Relaxed crystal structures

Ag2BeGeSe4 (I-42m), relaxed in r2SCAN+rVV10:
{"group": "I-42m", "cell": {"a": 5.347, "c": 12.696}, "sites": [["Be", "2a", 0, 0, 0], ["Ge", "2b", 0, 0, 0.5], ["Ag", "4d", 0, 0.5, 0.25], ["Se", "8i", 0.2397, 0.2397, 0.1068]]}
